Relaxed structures: amorphous SiO2/HfO2 with an oxide layer of 75% Gd and 25% Nb

Each slab has the added oxide between SiO2 below and HfO2 above. Learned potentials melted, quenched and relaxed it. DFT then relaxed only its middle, for up to 12 steps.

A slab (Gd6Hf24Nb2O110Si24), relaxed in r2SCAN:
166
Lattice="10.5 0 0 0 10.5 0 0 0 29" pbc="T T F"
O 4.412 6.795 5.016
O 7.144 5.593 5.117
O 6.762 8.245 5.155
O 9.366 8.758 5.164
O 7.743 0.365 5.35
O 1.712 7.989 5.346
Si 6.051 6.814 5.531
O 9.973 4.476 5.598
O 1.966 5.513 5.552
Si 2.872 6.86 5.736
Si 7.913 9.271 5.744
O 7.751 3.126 5.895
Si 8.308 4.665 5.92
O 5.55 1.588 6.025
Si 0.274 8.526 5.984
Si 7.18 1.645 6.225
Si 0.908 4.649 6.457
O 0.64 10.018 6.475
O 3.124 0.401 6.576
O 1.903 3.441 6.98
Si 4.538 0.977 7.143
O 5.881 6.712 7.143
O 10.245 7.582 7.183
O 8.402 5.485 7.318
O 3.268 7.054 7.314
Si 1.796 0.036 7.446
O 7.734 9.245 7.393
O 4.245 4.676 7.518
O 7.498 1.3 7.803
O 0.429 5.288 7.89
Si 4.544 6.226 7.901
Si 3.195 3.532 7.992
Si 9.655 6.299 7.968
O 5.365 10.351 7.994
O 4.045 2.17 8.101
O 1.057 1.199 8.34
Si 6.973 10.341 8.352
O 2.264 9.379 8.491
O 4.7 6.617 9.446
O 9.215 6.724 9.453
O 2.795 3.854 9.57
Si 0.658 1.06 9.924
O 7.285 10.268 9.906
Si 1.878 8.838 9.964
O 9.703 1.607 10.082
O 1.122 7.409 10.101
O 0.879 10.013 10.52
Si 10.26 6.744 10.725
O 3.317 8.614 10.691
Si 4.277 7.312 10.842
O 1.767 1.828 10.862
Si 2.674 3.142 11.024
O 10.441 5.182 11.143
Gd 7.901 1.92 11.211
O 5.713 7.851 11.542
Gd 7.979 8.954 11.555
O 4.077 2.842 11.761
O 7.267 4.011 11.758
O 3.64 6.217 11.805
O 9.616 7.618 11.876
O 1.941 4.015 12.252
O 8.721 0.237 12.414
Si 0.296 4.25 12.409
O 6.102 1.274 12.486
O 9.99 2.879 12.617
Si 4.926 2.16 13.024
Si 6.82 4.501 13.179
Si 5.835 7.58 13.174
O 5.998 5.939 13.347
Gd 3.718 5.22 13.633
O 7.189 8.31 13.634
Gd 10.2 0.911 13.737
O 5.517 3.6 13.737
O 0.196 5.148 13.779
O 4.506 8.003 13.917
O 3.885 1.609 14.161
O 8.065 4.554 14.233
Si 9.464 5.155 14.84
O 8.476 1.429 15.177
O 10.114 9.638 15.187
O 1.149 1.268 15.52
O 9.277 6.564 15.516
Gd 8.291 8.41 15.616
O 3.168 3.818 15.708
O 3.715 6.27 15.683
Hf 2.968 1.742 15.938
O 9.852 3.988 15.966
Gd 4.214 8.506 15.998
O 5.715 10.439 16.443
Nb 8.494 2.683 16.455
O 1.686 7.974 16.46
O 6.871 3.576 16.59
Hf 0.971 9.813 16.63
O 2.963 10.329 16.563
Si 3.331 5.09 16.669
O 6.305 7.765 16.694
O 1.973 5.363 17.576
O 9.654 8.498 17.657
O 9.842 2.338 17.939
O 2.183 2.395 17.86
O 4.419 4.989 17.912
O 4.761 2.07 18.029
Hf 0.837 7.198 18.124
Nb 5.812 0.301 18.2
O 7.351 1.696 18.317
O 10.061 5.499 18.286
Hf 0.807 3.781 18.381
O 4.565 8.982 18.391
Hf 6.127 3.761 18.463
O 6.946 5.64 18.472
Hf 6.239 7.594 18.648
O 1.263 9.229 18.654
O 7.234 9.536 18.799
O 2.406 7.178 19.493
Hf 3.369 2.111 19.624
Hf 9.118 8.953 19.561
Hf 8.854 2.085 19.698
Hf 3.502 5.525 19.741
Hf 8.63 5.581 19.68
Hf 3.031 9.263 19.729
O 7.633 3.736 19.836
O 2.244 3.917 19.861
O 7.795 7.413 19.923
O 2.294 0.546 20.015
O 9.72 0.305 20.09
O 4.833 0.394 20.062
O 10.156 3.654 20.114
O 4.85 3.779 20.14
O 4.943 6.991 20.123
O 10.249 7.306 20.098
O 3.7 2.031 21.779
O 8.954 2.03 21.755
O 3.699 5.53 21.778
O 8.953 5.528 21.755
O 3.699 9.029 21.779
O 8.952 9.029 21.755
O 0.982 2.023 21.964
O 6.227 2.032 21.962
O 0.981 5.525 21.961
O 6.226 5.529 21.963
O 0.982 9.025 21.964
O 6.224 9.03 21.965
Hf 10.367 0.274 22.243
Hf 10.367 3.774 22.24
Hf 10.367 7.275 22.24
Hf 5.112 0.281 22.26
Hf 5.112 3.78 22.261
Hf 5.112 7.279 22.26
Hf 7.704 2.029 23.343
Hf 7.704 5.528 23.342
Hf 7.703 9.028 23.342
Hf 2.447 2.023 23.362
Hf 2.446 5.524 23.36
Hf 2.447 9.024 23.362
O 3.742 0.278 23.734
O 8.995 0.279 23.71
O 3.743 3.778 23.736
O 8.998 3.776 23.711
O 3.743 7.276 23.735
O 8.996 7.279 23.709
O 1.299 0.274 23.783
O 6.556 0.282 23.777
O 1.299 3.774 23.778
O 6.558 3.781 23.779
O 1.299 7.274 23.778
O 6.557 7.279 23.777

A slab (Gd6Hf24Nb2O110Si24), relaxed in r2SCAN:
166
Lattice="10.5 0 0 0 10.5 0 0 0 30" pbc="T T F"
O 4.008 6.889 5.495
O 0.987 2.714 5.633
O 1.86 5.415 5.621
O 1.375 8.033 5.678
O 0.278 0.039 5.825
O 5.607 4.732 5.865
O 6.736 7.254 5.879
O 9.162 8.438 6.032
Si 2.464 6.873 6.091
O 5.872 1.86 6.216
Si 5.41 6.345 6.189
Si 0.933 4.253 6.254
Si 0.179 8.973 6.331
O 9.908 4.815 6.36
Si 1.073 1.298 6.484
O 6.916 9.828 6.478
O 2.594 0.757 6.705
Si 6.163 3.413 6.682
O 7.766 3.491 6.701
Si 7.649 8.38 6.67
Si 6.219 0.589 7.213
Si 8.824 4.387 7.5
O 2.664 7.051 7.711
O 1.383 4.031 7.783
O 5.21 6.527 7.787
O 4.829 0.07 7.909
O 0.377 8.959 7.93
O 0.527 1.597 8.014
Si 3.307 0.58 8.16
O 5.564 3.476 8.183
O 8.032 5.595 8.18
O 7.292 1.156 8.325
O 7.77 8.082 8.28
Si 3.836 6.4 8.638
O 9.531 3.603 8.74
O 3.392 2.081 8.783
Si 0.557 3.048 8.762
O 3.46 4.846 8.761
Si 4.21 3.451 9.046
O 2.446 10.055 9.123
Si 7.933 6.814 9.247
Si 1.01 9.383 9.338
Si 6.999 0.849 9.92
O 9.315 6.742 10.098
O 4.131 6.876 10.139
O 0.027 10.394 10.161
O 5.42 0.829 10.307
O 1.074 2.982 10.253
O 6.714 6.995 10.261
O 1.107 8.061 10.272
O 7.907 10.141 10.415
O 4.746 3.398 10.588
Si 10.376 7.415 11.111
Si 5.382 7.027 11.203
Si 9.34 10.109 11.21
Si 5.342 2.12 11.347
O 7.125 2.066 11.275
O 9.571 8.648 11.865
O 4.893 8.431 11.95
O 0.465 6.346 12.147
O 9.218 0.833 12.248
Gd 0.541 3.199 12.318
O 5.805 6.065 12.412
Si 8.141 1.973 12.735
O 4.782 1.914 12.774
O 8.894 3.351 12.866
O 2.941 7.01 13.057
O 1.872 4.542 13.327
Si 1.634 6.106 13.322
Si 4.026 8.197 13.333
O 1.076 1.584 13.663
Gd 3.199 1.096 13.98
O 7.338 1.428 14.009
O 3.242 9.447 13.977
Gd 6.851 6.566 14.261
O 5.135 7.89 14.491
O 0.909 6.618 14.691
O 8.885 7.615 15.08
O 5.9 5.09 15.487
Si 10.08 6.632 15.578
O 4.938 0.57 15.728
O 9.336 5.155 15.712
Gd 0.341 1.694 15.793
O 2.572 2.154 15.815
Hf 6.781 1.475 15.96
O 8.566 2.482 16.352
Gd 4.354 8.817 16.453
O 6.555 7.492 16.718
O 3.937 6.71 16.924
O 0.002 10.337 16.866
O 5.674 2.747 17.017
Nb 5.591 5.907 17.119
O 10.445 7.08 17.096
Gd 8.73 8.809 17.116
Hf 3.801 1.621 17.178
O 7.158 0.029 17.293
O 0.399 3.303 17.326
Nb 9.098 4.119 17.322
O 2.815 10.348 17.397
O 7.333 4.752 17.931
Hf 1.179 10.157 18.65
O 2.829 2.449 18.691
O 4.847 8.939 18.736
O 4.939 4.901 18.81
O 10.038 4.992 18.838
O 10.151 8.78 18.876
O 5.204 1.412 19.024
Hf 6.222 3.274 18.981
O 0.322 1.462 19.137
Hf 0.6 6.8 19.076
O 7.593 8.479 19.16
O 8.042 2.581 19.251
O 2.094 8.213 19.261
Hf 6.377 10.135 19.255
Hf 1.085 3.485 19.371
O 2.054 5.407 19.447
O 2.583 0.047 20.203
Hf 3.706 8.731 20.383
O 7.846 0.09 20.537
Hf 9.302 1.578 20.488
Hf 3.688 1.671 20.502
Hf 3.761 5.017 20.479
Hf 9.018 8.792 20.552
O 5.17 3.361 20.832
O 10.229 7.098 20.836
O 10.343 3.243 20.943
O 2.555 3.342 20.895
O 4.468 6.882 20.877
O 5.061 10.279 20.962
O 10.325 10.296 20.985
O 3.813 1.616 22.598
O 9.064 1.619 22.587
O 3.813 5.115 22.599
O 9.067 5.121 22.584
O 3.809 8.623 22.599
O 9.063 8.63 22.584
O 1.095 1.62 22.79
O 6.341 1.617 22.792
O 1.095 5.118 22.786
O 6.341 5.12 22.785
O 1.092 8.622 22.791
O 6.339 8.62 22.786
Hf 5.228 3.368 23.079
Hf 10.48 3.368 23.069
Hf 5.227 6.869 23.079
Hf 10.482 6.869 23.068
Hf 5.225 10.369 23.082
Hf 10.479 10.372 23.072
Hf 2.565 1.617 24.184
Hf 7.819 1.618 24.175
Hf 2.564 5.115 24.182
Hf 7.817 5.12 24.169
Hf 2.563 8.619 24.185
Hf 7.816 8.62 24.171
O 9.112 3.371 24.54
O 9.114 6.872 24.537
O 9.112 10.372 24.547
O 1.417 3.369 24.606
O 3.861 3.365 24.555
O 6.672 3.373 24.6
O 1.419 6.867 24.6
O 3.862 6.868 24.555
O 6.673 6.871 24.599
O 1.417 10.37 24.606
O 3.861 10.368 24.56
O 6.671 10.367 24.604

A slab (Gd6Hf24Nb2O110Si24), relaxed in r2SCAN:
166
Lattice="10.5 0 0 0 10.5 0 0 0 29" pbc="T T F"
O 7.545 0.778 5.087
O 10.329 0.141 5.203
O 1.851 8.677 5.315
O 4.796 1.503 5.431
O 2.401 5.958 5.533
O 2.276 0.732 5.581
O 6.737 3.185 5.599
Si 8.825 0.057 5.816
Si 6.364 1.635 5.844
O 4.416 7.71 5.816
O 8.548 8.969 5.811
Si 1.202 10.078 5.908
O 6.147 5.694 6.011
Si 2.773 7.508 5.968
O 2.776 3.269 6.091
Si 3.366 1.736 6.198
O 0.393 4.509 6.547
Si 2.027 4.667 6.501
Si 6.69 4.343 6.712
O 9.346 6.672 6.752
Si 5.548 6.995 6.772
Si 8.456 7.984 7.076
O 8.913 0.657 7.348
O 8.212 4.478 7.254
O 6.854 7.806 7.284
O 6.475 1.238 7.426
Si 9.656 5.201 7.363
O 0.888 9.844 7.499
O 2.497 7.604 7.568
O 3.584 1.217 7.713
O 5.593 3.934 7.854
O 2.55 5.073 7.989
O 4.798 6.534 8.133
Si 7.773 1.135 8.41
O 9.142 8.653 8.381
Si 3.217 6.475 8.479
Si 0.05 9.358 8.801
O 10.115 5.268 8.91
O 8.406 2.478 9.044
Si 3.884 1.019 9.284
Si 5.469 3.652 9.483
O 7.268 0.213 9.647
O 10.175 0.286 9.554
O 4.895 2.193 9.681
O 4.716 10.234 9.862
O 2.987 6.743 10.049
O 0.755 8.533 9.994
O 2.507 1.169 10.115
O 4.377 4.626 10.122
O 6.756 3.672 10.494
Si 10.131 5.329 10.514
Si 8.22 2.967 10.582
Si 6.08 10.454 10.776
Si 4.007 5.916 10.997
O 9.668 6.793 11.014
Si 9.904 0.515 11.111
O 9.184 4.148 11.075
O 1.097 4.981 11.098
O 5.321 6.775 11.197
O 8.729 1.621 11.448
Si 10.461 8.173 11.394
O 6.499 9.059 11.534
Si 2.248 1.358 11.717
O 9.482 9.53 11.732
O 0.676 1.018 11.946
O 6.101 0.988 12.013
O 2.434 2.945 12.112
Si 6.194 7.635 12.22
Si 1.969 4.459 12.352
O 3.333 5.412 12.401
O 3.231 0.542 12.645
O 7.564 6.893 12.609
O 0.849 7.898 12.67
Gd 7.889 0.238 13.635
O 5.475 7.628 13.698
O 1.204 4.717 13.751
Gd 4.668 1.508 13.905
O 7.766 2.493 13.981
Gd 0.253 6.693 14.32
O 6.454 4.864 14.569
Hf 7.368 6.739 14.577
O 6.075 10.345 14.593
O 8.812 8.184 14.69
O 3.52 3.323 14.849
O 8.899 5.426 14.832
Gd 4.393 5.237 15.104
Nb 7.865 3.7 15.341
O 3.091 6.926 15.529
Gd 4.587 8.893 15.477
O 9.108 0.309 15.578
O 3.614 0.415 15.55
Gd 1.457 3.478 15.635
O 1.13 1.371 15.808
O 9.612 3.157 16.022
O 6.054 7.101 16.156
O 0.64 7.772 16.162
O 6.575 2.391 16.346
Hf 9.598 9.007 16.338
Hf 2.521 0.685 17.122
Hf 9.904 1.495 17.129
O 1.335 5.082 17.299
Hf 2.197 6.992 17.346
O 4.621 4.796 17.426
O 5.308 9.915 17.443
O 7.496 4.914 17.465
O 2.79 9.142 17.498
O 0.407 10.221 17.544
O 8.519 8.276 17.745
Nb 6.104 1.22 17.758
O 7.931 0.527 17.928
O 1.303 2.377 18.004
Hf 5.967 6.306 17.999
O 4.087 1.9 18.064
O 4.043 7.173 18.373
O 9.394 2.729 18.691
O 1.074 7.429 18.941
Hf 0.797 4.049 19.022
O 6.325 2.61 19.11
Hf 4.442 3.694 19.091
Hf 4.446 9.029 19.102
Hf 7.962 3.988 19.178
O 6.276 7.913 19.204
Hf 7.774 9.358 19.215
Hf 0.95 9.279 19.28
O 2.662 4.556 19.641
O 6.042 5.048 19.689
O 9.625 5.062 19.702
O 2.703 10.227 19.702
O 6.035 10.417 19.707
O 9.621 10.036 19.779
O 0.871 3.808 21.336
O 4.372 3.808 21.334
O 7.875 3.81 21.332
O 0.864 9.059 21.329
O 4.373 9.058 21.329
O 7.883 9.06 21.329
O 0.871 1.087 21.523
O 4.372 1.083 21.524
O 7.874 1.086 21.52
O 0.87 6.334 21.525
O 4.371 6.333 21.526
O 7.872 6.336 21.521
Hf 2.619 5.219 21.819
Hf 6.122 5.22 21.816
Hf 9.62 5.217 21.816
Hf 2.619 10.472 21.812
Hf 6.125 10.471 21.81
Hf 9.622 10.467 21.814
Hf 0.871 2.553 22.918
Hf 4.373 2.555 22.915
Hf 7.874 2.553 22.914
Hf 0.869 7.806 22.913
Hf 4.372 7.805 22.912
Hf 7.874 7.805 22.912
O 2.622 1.407 23.339
O 6.123 1.406 23.338
O 9.622 1.402 23.341
O 2.622 3.848 23.291
O 6.124 3.847 23.287
O 9.618 3.845 23.29
O 2.62 6.659 23.341
O 6.122 6.658 23.339
O 9.619 6.654 23.341
O 2.618 9.099 23.28
O 6.125 9.098 23.28
O 9.623 9.097 23.291

A slab (Gd6Hf24Nb2O110Si24), relaxed in r2SCAN:
166
Lattice="10.5 0 0 0 10.5 0 0 0 29" pbc="T T F"
O 3.939 5.173 5.114
O 6.318 6.711 5.091
O 1.421 1.264 5.345
O 8.316 8.392 5.27
O 9.181 1.003 5.411
O 1.202 4.577 5.41
O 3.978 0.631 5.546
O 0.269 9.429 5.546
O 8.992 4.563 5.608
O 10.44 6.802 5.617
O 5.67 9.144 5.578
O 6.534 1.057 5.77
Si 5.37 5.598 5.783
Si 0.126 0.5 5.929
O 6.305 4.277 5.939
Si 6.825 8.054 5.852
Si 2.709 4.539 6.002
Si 9.786 8.22 5.976
Si 10.389 5.257 6.09
Si 5.329 0.082 6.22
Si 2.78 1.459 6.214
O 3.137 3.019 6.299
Si 7.97 1.132 6.493
Si 7.769 4.099 6.598
O 8.038 2.604 7.128
O 4.993 6.322 7.183
O 2.613 5.385 7.386
O 0.086 0.824 7.541
O 7.034 8.044 7.481
O 9.595 8.329 7.591
O 8.042 10.459 7.605
O 2.591 0.856 7.715
O 10.423 5.112 7.725
O 5.168 0.045 7.843
O 7.86 4.992 7.947
Si 3.793 6.082 8.227
Si 8.206 8.943 8.17
Si 1.27 0.757 8.642
O 3.176 7.556 8.608
Si 9.235 4.966 8.817
Si 4.101 0.485 8.921
O 1.353 9.648 8.969
O 4.341 5.249 9.468
O 4.196 1.92 9.578
Si 2.474 8.64 9.62
O 9.604 3.636 9.693
O 8.216 9.058 9.744
O 1.376 1.647 9.918
O 3.663 9.808 9.867
O 8.921 6.079 10.009
O 6.706 5.012 10.759
Si 5.11 5.097 10.903
O 2.014 7.919 10.923
O 1.149 4.685 11.075
Si 4.309 2.175 11.226
Si 10.307 3.846 11.178
Si 8.076 5.654 11.394
Si 8.157 9.211 11.374
O 4.522 3.721 11.505
O 5.532 1.27 11.64
Si 1.345 1.439 11.586
O 6.589 8.9 11.749
O 0.13 2.442 11.933
O 4.54 6.228 11.88
O 8.131 0.302 11.974
O 2.918 1.775 11.979
O 9.138 4.575 12.097
Gd 2.241 6.217 12.108
O 9.399 8.627 12.162
O 1.109 10.49 12.164
O 7.664 6.538 12.663
Nb 6.422 0.219 13.052
Gd 5.585 7.623 13.33
O 4.822 9.782 13.432
Gd 9.834 10.297 13.672
O 3.067 7.576 13.851
O 0.779 6.299 13.951
Gd 2.71 10.392 14.001
O 7.524 9.351 14.228
O 6.237 1.594 14.334
O 1.19 1.427 14.413
O 7.204 4.435 14.391
Gd 9.025 5.716 14.479
O 8.979 1.68 14.601
Si 1.677 7.44 14.685
O 0.961 8.938 14.668
Nb 7.55 2.812 15.198
O 5.936 7.733 15.516
Si 7.335 8.544 15.685
O 9.352 3.839 15.866
O 8.513 7.365 15.929
Hf 0.257 2.185 15.964
O 2.896 10.29 16.174
O 1.894 7.305 16.276
O 10.314 0.216 16.429
O 7.579 9.734 16.72
O 1.801 3.147 16.812
Hf 1.197 9.259 16.896
O 7.15 2.828 17.022
Gd 3.805 7.166 17.647
O 4.729 5.04 17.804
O 10.034 5.315 17.91
O 10.073 8.713 17.896
O 5.002 9.106 17.877
O 4.37 1.964 18.046
O 9.626 2.017 17.954
Hf 3.555 0.054 18.092
Hf 8.84 10.366 18.143
Hf 3.144 3.723 18.186
Hf 8.582 3.833 18.169
Hf 8.981 7.077 18.257
O 7.485 5.664 18.358
O 2.471 8.806 18.359
O 1.698 0.736 18.495
O 2.373 5.666 18.617
O 7.795 8.465 19.041
O 7.05 0.443 19.119
Hf 0.463 1.829 19.549
Hf 5.794 1.931 19.526
O 7.083 3.472 19.54
Hf 5.847 5.203 19.458
Hf 6.018 9.066 19.547
O 1.792 3.406 19.624
Hf 0.706 5.241 19.574
O 5.071 7.12 19.761
O 9.774 3.662 19.943
O 4.594 0.146 19.992
O 9.729 0.263 19.962
O 4.54 3.651 20.008
O 9.912 6.828 19.984
O 0.547 1.848 21.635
O 5.797 1.849 21.637
O 0.547 5.358 21.633
O 5.798 5.354 21.637
O 0.549 8.855 21.634
O 5.798 8.855 21.636
O 3.27 1.858 21.83
O 8.519 1.859 21.83
O 3.27 5.358 21.831
O 8.519 5.358 21.829
O 3.27 8.857 21.829
O 8.521 8.856 21.83
Hf 4.386 0.107 22.119
Hf 9.636 0.108 22.118
Hf 4.384 3.608 22.123
Hf 9.633 3.609 22.119
Hf 4.385 7.109 22.12
Hf 9.636 7.108 22.117
Hf 1.8 1.855 23.219
Hf 7.05 1.855 23.221
Hf 1.799 5.357 23.219
Hf 7.05 5.357 23.221
Hf 1.799 8.856 23.219
Hf 7.051 8.856 23.22
O 0.506 0.107 23.591
O 2.947 0.107 23.643
O 5.757 0.108 23.592
O 8.198 0.106 23.643
O 0.507 3.609 23.589
O 2.947 3.607 23.647
O 5.757 3.607 23.594
O 8.198 3.608 23.646
O 0.506 7.109 23.591
O 2.947 7.107 23.644
O 5.757 7.111 23.593
O 8.199 7.105 23.645

A slab (Gd6Hf24Nb2O110Si24), relaxed in r2SCAN:
166
Lattice="10.5 0 0 0 10.5 0 0 0 30" pbc="T T F"
O 1.486 5.811 5.385
O 2.027 2.975 5.641
O 1.448 0.438 5.679
O 0.643 8.482 5.742
O 9.312 0.175 6.06
O 3.98 1.221 6.056
O 10.128 4.132 6.138
Si 1.259 4.335 6.098
O 6.756 0.891 6.222
Si 1.515 7.2 6.294
O 5.111 9.277 6.303
Si 0.287 9.986 6.301
Si 2.407 1.551 6.375
O 3.102 7.544 6.508
Si 5.26 0.381 6.627
Si 8.188 0.898 7.034
Si 4.492 8.036 7.186
O 7.865 5.227 7.315
O 8.543 2.497 7.361
Si 9.067 4.085 7.393
O 5.612 6.841 7.382
O 1.867 4.511 7.602
O 0.76 6.857 7.7
O 0.387 9.993 7.924
O 2.063 1.444 8.005
O 5.217 0.581 8.228
Si 6.961 6.324 8.18
O 8.077 10.421 8.379
Si 0.943 5.465 8.521
O 10.018 4.666 8.644
O 7.754 7.709 8.613
O 4.125 8.691 8.643
Si 0.948 0.635 8.925
Si 4.861 9.972 9.336
Si 7.757 9.176 9.379
O 6.807 5.399 9.545
O 10.42 1.739 9.649
O 1.608 5.861 9.914
O 6.244 9.425 9.949
O 1.418 10.318 10.236
O 3.91 10.376 10.534
O 8.719 9.173 10.625
O 8.717 3.621 10.692
Si 7.274 4.394 10.738
O 6.142 3.224 10.883
Si 10.017 2.624 10.992
O 2.53 8.079 11.14
Si 2.577 9.693 11.136
Si 1.521 6.8 11.24
O 0.871 3.49 11.38
O 3.616 3.686 11.361
O 0.089 7.228 11.711
Si 4.968 3.013 11.978
Si 2.205 4.062 12.095
O 7.173 5.379 12.077
O 9.614 1.782 12.33
O 2.155 5.715 12.322
O 4.668 1.516 12.425
Gd 8.89 8.255 12.516
O 2.63 10.218 12.685
Si 4.045 0.328 13.338
O 5.617 3.706 13.349
O 5.201 9.662 13.312
Si 6.328 5.208 13.469
O 2.432 3.673 13.629
O 9.777 9.93 13.653
Si 9.751 1.07 13.823
O 5.017 6.144 13.752
O 7.126 7.649 14.009
O 3.231 7.939 14.397
Nb 5.182 8.093 14.404
O 0.673 1.34 14.527
O 9.99 7.424 14.541
O 7.326 5.066 14.742
Gd 2.768 5.693 14.715
O 3.725 0.766 14.816
O 8.48 1.441 14.836
Gd 1.103 8.995 14.939
Gd 2.369 2.384 15.41
Hf 8.428 6.856 15.511
Gd 6.849 2.991 15.648
O 1.572 4.445 16.132
O 4.659 3.362 16.151
O 1.657 7.094 16.223
O 5.196 8.311 16.23
O 4.079 5.823 16.719
O 8.109 8.336 16.679
O 0.195 10.059 16.797
Gd 8.531 10.452 16.831
O 9.159 5.551 16.874
O 2.585 9.513 17.191
Si 4.781 4.476 17.331
Hf 3.455 7.711 17.326
O 1.765 1.659 17.397
O 7.258 1.797 17.409
O 6.419 4.723 17.539
Hf 0.748 5.637 17.466
Si 1.463 0.071 17.698
O 2.127 6.769 18.605
O 4.051 3.928 18.728
Hf 7.907 5.681 18.783
O 1.145 4.152 18.902
O 9.895 6.494 18.943
O 8.976 0.612 18.975
O 3.749 0.931 18.998
O 4.424 7.637 19.132
O 8.783 3.919 19.23
O 1.216 0.3 19.295
Hf 7.769 2.191 19.333
Hf 2.312 2.35 19.297
O 7.668 7.491 19.714
O 6.26 5.44 20.128
O 6.024 2.284 20.291
O 6.141 9.648 20.315
O 0.838 8.518 20.373
Hf 2.498 7.325 20.456
Hf 5.818 7.747 20.523
Hf 4.724 0.486 20.563
Hf 10.166 0.522 20.599
Hf 4.904 4.096 20.611
Hf 10.45 4.277 20.579
Nb 9.754 7.494 20.614
O 0.813 2.364 20.677
O 0.944 6.009 20.987
O 8.826 2.056 21.099
O 3.546 2.42 21.066
O 3.694 5.744 21.113
O 8.894 5.687 21.134
O 3.581 9.15 21.116
O 9.032 9.301 21.134
O 4.871 0.506 22.724
O 10.117 0.516 22.712
O 4.875 4.009 22.721
O 10.119 4.013 22.715
O 4.875 7.501 22.727
O 10.122 7.51 22.716
O 2.344 0.501 22.908
O 7.59 0.516 22.916
O 2.344 4.001 22.91
O 7.592 4.018 22.921
O 2.348 7.5 22.915
O 7.593 7.513 22.919
Hf 3.46 2.253 23.201
Hf 8.706 2.266 23.2
Hf 3.462 5.749 23.205
Hf 8.708 5.765 23.205
Hf 3.461 9.252 23.206
Hf 8.705 9.265 23.199
Hf 0.87 0.504 24.296
Hf 6.122 0.511 24.309
Hf 0.872 4.002 24.299
Hf 6.121 4.011 24.311
Hf 0.873 7.502 24.3
Hf 6.123 7.509 24.314
O 2.02 2.25 24.722
O 4.827 2.261 24.678
O 7.27 2.263 24.731
O 10.078 2.261 24.672
O 2.017 5.749 24.724
O 4.824 5.753 24.686
O 7.27 5.765 24.737
O 10.076 5.76 24.678
O 2.015 9.251 24.723
O 4.824 9.258 24.685
O 7.267 9.263 24.728
O 10.075 9.265 24.67
